Relaxed structures from a DFT study of cyclo[C(CH2)CHCHCHCH] adsorbed on Ru(0001)

They can include metastable forms and reference structures, such as a clean host or a free molecule. Learned potentials proposed many of the starting structures, and made any amorphous part.

A slab (C6H6Ru64), relaxed in rev-vdW-DF2 with the first 32 atoms held:
76
Lattice="10.8425 0 0 -5.4212 9.3898 0 0 0 22.5" pbc="T T F"
Ru 0 1.565 6
Ru 2.711 1.565 6
Ru 5.421 1.565 6
Ru 8.132 1.565 6
Ru -1.355 3.912 6
Ru 1.355 3.912 6
Ru 4.066 3.912 6
Ru 6.777 3.912 6
Ru -2.711 6.26 6
Ru 0 6.26 6
Ru 2.711 6.26 6
Ru 5.421 6.26 6
Ru -4.066 8.607 6
Ru -1.355 8.607 6
Ru 1.355 8.607 6
Ru 4.066 8.607 6
Ru 1.355 0.783 8.138
Ru 4.066 0.783 8.138
Ru 6.777 0.783 8.138
Ru 9.487 0.783 8.138
Ru 0 3.13 8.138
Ru 2.711 3.13 8.138
Ru 5.421 3.13 8.138
Ru 8.132 3.13 8.138
Ru -1.355 5.477 8.138
Ru 1.355 5.477 8.138
Ru 4.066 5.477 8.138
Ru 6.777 5.477 8.138
Ru -2.711 7.825 8.138
Ru 0 7.825 8.138
Ru 2.711 7.825 8.138
Ru 5.421 7.825 8.138
Ru 1.361 3.918 10.245
Ru 0.008 1.553 10.26
Ru 2.714 1.556 10.258
Ru 5.426 1.56 10.268
Ru 8.14 1.559 10.268
Ru -1.351 3.914 10.261
Ru 4.075 3.915 10.262
Ru 6.783 3.902 10.276
Ru -2.705 6.258 10.284
Ru 0.011 6.257 10.264
Ru 2.711 6.257 10.265
Ru 5.429 6.258 10.283
Ru -4.06 8.606 10.273
Ru -1.348 8.602 10.276
Ru 1.362 8.598 10.265
Ru 4.071 8.601 10.275
Ru 4.107 0.757 12.322
Ru 6.777 0.78 12.339
Ru 9.452 0.755 12.321
Ru -0.029 3.13 12.326
Ru 2.748 3.134 12.327
Ru 5.446 3.126 12.323
Ru 8.112 3.125 12.323
Ru -1.375 5.51 12.322
Ru 4.094 5.51 12.321
Ru 6.781 5.466 12.33
Ru -2.696 7.814 12.33
Ru 0.003 7.839 12.332
Ru 2.715 7.84 12.334
Ru 5.416 7.811 12.332
Ru 1.36 0.771 12.387
Ru 1.358 5.459 12.433
C 1.355 2.507 14.464
C 0.169 3.36 14.46
C 2.535 3.371 14.459
C 0.63 4.76 14.536
C 2.059 4.768 14.536
C 1.359 1.064 14.551
H -0.755 3.038 14.947
H 0.448 0.619 14.967
H 2.274 0.624 14.965
H 3.459 3.059 14.952
H 0.018 5.561 14.95
H 2.661 5.573 14.957

A slab (C6H6Ru64), relaxed in rev-vdW-DF2 with the first 32 atoms held:
76
Lattice="10.8425 0 0 -5.4212 9.3898 0 0 0 22.5" pbc="T T F"
Ru 0 1.565 6
Ru 2.711 1.565 6
Ru 5.421 1.565 6
Ru 8.132 1.565 6
Ru -1.355 3.912 6
Ru 1.355 3.912 6
Ru 4.066 3.912 6
Ru 6.777 3.912 6
Ru -2.711 6.26 6
Ru 0 6.26 6
Ru 2.711 6.26 6
Ru 5.421 6.26 6
Ru -4.066 8.607 6
Ru -1.355 8.607 6
Ru 1.355 8.607 6
Ru 4.066 8.607 6
Ru 1.355 0.783 8.138
Ru 4.066 0.783 8.138
Ru 6.777 0.783 8.138
Ru 9.487 0.783 8.138
Ru 0 3.13 8.138
Ru 2.711 3.13 8.138
Ru 5.421 3.13 8.138
Ru 8.132 3.13 8.138
Ru -1.355 5.477 8.138
Ru 1.355 5.477 8.138
Ru 4.066 5.477 8.138
Ru 6.777 5.477 8.138
Ru -2.711 7.825 8.138
Ru 0 7.825 8.138
Ru 2.711 7.825 8.138
Ru 5.421 7.825 8.138
Ru 1.363 3.909 10.25
Ru 4.071 3.91 10.25
Ru 0.003 1.566 10.279
Ru 2.717 1.565 10.281
Ru 5.432 1.565 10.279
Ru 8.139 1.563 10.259
Ru -1.345 3.916 10.258
Ru 6.779 3.917 10.259
Ru -2.704 6.255 10.275
Ru 0.01 6.258 10.263
Ru 2.717 6.254 10.265
Ru 5.425 6.259 10.262
Ru -4.056 8.61 10.275
Ru -1.351 8.609 10.275
Ru 1.367 8.604 10.27
Ru 4.067 8.604 10.271
Ru 1.354 0.784 12.33
Ru 4.078 0.783 12.33
Ru 6.754 0.807 12.323
Ru 9.514 0.812 12.323
Ru -0.015 3.13 12.319
Ru 2.713 3.128 12.323
Ru 5.443 3.133 12.316
Ru 8.133 3.137 12.328
Ru -1.378 5.471 12.324
Ru 6.806 5.47 12.323
Ru -2.706 7.826 12.331
Ru -0.045 7.833 12.316
Ru 5.473 7.838 12.315
Ru 1.335 5.481 12.422
Ru 4.098 5.482 12.42
Ru 2.714 7.904 12.417
C 1.999 4.784 14.51
C 3.474 4.801 14.508
C 1.53 6.144 14.511
C 3.909 6.172 14.505
C 2.71 7.033 14.494
C 2.697 8.448 14.588
H 1.427 3.947 14.91
H 4.066 3.978 14.908
H 0.579 6.457 14.945
H 4.857 6.51 14.927
H 1.771 8.94 14.902
H 3.61 8.957 14.908

A slab (C6H6Ru64), relaxed in rev-vdW-DF2 with the first 32 atoms held:
76
Lattice="10.8425 0 0 -5.4212 9.3898 0 0 0 22.5" pbc="T T F"
Ru 0 1.565 6
Ru 2.711 1.565 6
Ru 5.421 1.565 6
Ru 8.132 1.565 6
Ru -1.355 3.912 6
Ru 1.355 3.912 6
Ru 4.066 3.912 6
Ru 6.777 3.912 6
Ru -2.711 6.26 6
Ru 0 6.26 6
Ru 2.711 6.26 6
Ru 5.421 6.26 6
Ru -4.066 8.607 6
Ru -1.355 8.607 6
Ru 1.355 8.607 6
Ru 4.066 8.607 6
Ru 1.355 0.783 8.138
Ru 4.066 0.783 8.138
Ru 6.777 0.783 8.138
Ru 9.487 0.783 8.138
Ru 0 3.13 8.138
Ru 2.711 3.13 8.138
Ru 5.421 3.13 8.138
Ru 8.132 3.13 8.138
Ru -1.355 5.477 8.138
Ru 1.355 5.477 8.138
Ru 4.066 5.477 8.138
Ru 6.777 5.477 8.138
Ru -2.711 7.825 8.138
Ru 0 7.825 8.138
Ru 2.711 7.825 8.138
Ru 5.421 7.825 8.138
Ru -1.357 3.905 10.245
Ru 0.003 1.557 10.262
Ru 2.718 1.564 10.268
Ru 5.433 1.564 10.265
Ru 8.135 1.567 10.265
Ru 1.366 3.914 10.258
Ru 4.075 3.909 10.276
Ru 6.785 3.904 10.263
Ru -2.71 6.256 10.261
Ru 0.014 6.26 10.259
Ru 2.715 6.255 10.272
Ru 5.426 6.256 10.284
Ru -4.053 8.607 10.276
Ru -1.346 8.604 10.268
Ru 1.364 8.606 10.275
Ru 4.072 8.602 10.283
Ru 9.474 0.742 12.321
Ru 1.372 0.764 12.323
Ru 4.069 0.783 12.339
Ru 6.766 0.772 12.334
Ru 0.015 3.097 12.328
Ru 2.753 3.107 12.322
Ru 5.41 3.121 12.333
Ru -1.368 5.504 12.325
Ru 4.083 5.471 12.33
Ru 6.739 5.478 12.322
Ru -2.716 7.845 12.323
Ru 2.721 7.837 12.332
Ru 5.433 7.827 12.33
Ru 0.007 7.87 12.321
Ru 8.15 3.138 12.433
Ru 1.369 5.479 12.386
C 9.089 2.889 14.537
C -0.303 3.165 14.46
C 8.391 4.136 14.535
C -0.135 4.618 14.463
C -1.462 5.228 14.46
C 1.121 5.328 14.55
H 7.391 4.274 14.947
H -1.639 6.192 14.943
H 8.687 1.97 14.963
H 0.425 2.517 14.954
H 1.957 4.75 14.961
H 1.058 6.339 14.969

A slab (C6H6Ru64), relaxed in rev-vdW-DF2 with the first 32 atoms held:
76
Lattice="10.8425 0 0 -5.4212 9.3898 0 0 0 22.5" pbc="T T F"
Ru 0 1.565 6
Ru 2.711 1.565 6
Ru 5.421 1.565 6
Ru 8.132 1.565 6
Ru -1.355 3.912 6
Ru 1.355 3.912 6
Ru 4.066 3.912 6
Ru 6.777 3.912 6
Ru -2.711 6.26 6
Ru 0 6.26 6
Ru 2.711 6.26 6
Ru 5.421 6.26 6
Ru -4.066 8.607 6
Ru -1.355 8.607 6
Ru 1.355 8.607 6
Ru 4.066 8.607 6
Ru 1.355 0.783 8.138
Ru 4.066 0.783 8.138
Ru 6.777 0.783 8.138
Ru 9.487 0.783 8.138
Ru 0 3.13 8.138
Ru 2.711 3.13 8.138
Ru 5.421 3.13 8.138
Ru 8.132 3.13 8.138
Ru -1.355 5.477 8.138
Ru 1.355 5.477 8.138
Ru 4.066 5.477 8.138
Ru 6.777 5.477 8.138
Ru -2.711 7.825 8.138
Ru 0 7.825 8.138
Ru 2.711 7.825 8.138
Ru 5.421 7.825 8.138
Ru 4.076 3.909 10.249
Ru 0.008 1.557 10.274
Ru 2.717 1.561 10.273
Ru 5.432 1.57 10.254
Ru 8.136 1.561 10.268
Ru -1.347 3.907 10.282
Ru 1.352 3.911 10.272
Ru 6.778 3.903 10.27
Ru -2.708 6.256 10.274
Ru 0.011 6.252 10.279
Ru 2.724 6.253 10.277
Ru 5.429 6.251 10.264
Ru -4.054 8.605 10.264
Ru -1.349 8.594 10.256
Ru 1.363 8.599 10.267
Ru 4.072 8.606 10.258
Ru 1.333 0.763 12.326
Ru 4.058 0.766 12.335
Ru 9.518 0.776 12.323
Ru -0.002 3.122 12.325
Ru 2.689 3.148 12.347
Ru 8.161 3.157 12.324
Ru -1.352 5.479 12.331
Ru 1.35 5.495 12.328
Ru 4.076 5.499 12.331
Ru 6.798 5.505 12.327
Ru -2.727 7.807 12.324
Ru 0.012 7.782 12.334
Ru 2.747 7.797 12.317
Ru 5.426 7.832 12.328
Ru 6.814 0.749 12.37
Ru 5.408 3.142 12.476
C 4.054 3.549 14.278
C 4.449 1 14.443
H 2.958 3.306 14.408
C 5.662 0.192 14.461
C 6.819 1.04 14.547
C 4.911 2.407 14.491
C 6.354 2.427 14.542
H 4.287 4.501 14.772
H 0.253 8.525 14.755
H 6.953 3.261 14.908
H 3.55 0.685 14.981
H 7.773 0.728 14.97
